Relaxed surfaces of Cu2MoS4 (I-42m)

Miller indices refer to the conventional cell with roughly a = 5.4 Å, c = 10.5 Å. A slab's termination, or an adsorbate's site, needn't be the most stable one. Unless it was free, the lattice is the bulk crystal's, which may come from another functional.

A (001) slab (6 Cu, 3 Mo and 12 S atoms), relaxed in r2SCAN+rVV10:
21
Lattice="5.3674 0 0 0 5.3674 0 0 0 27.2418" pbc="T T F"
S 4.076 1.292 7.275
S 1.292 4.076 7.275
Mo 0 0 8.555
Cu 2.684 0 8.569
Cu 0 2.684 8.569
S 1.284 1.284 9.852
S 4.083 4.083 9.852
S 3.972 1.395 12.333
S 1.395 3.972 12.333
Cu 2.684 0 13.621
Cu 0 2.684 13.621
Mo 2.684 2.684 13.621
S 1.395 1.395 14.909
S 3.972 3.972 14.909
S 4.083 1.284 17.389
S 1.284 4.083 17.389
Mo 0 0 18.687
Cu 2.684 0 18.672
Cu 0 2.684 18.672
S 1.292 1.292 19.967
S 4.076 4.076 19.967
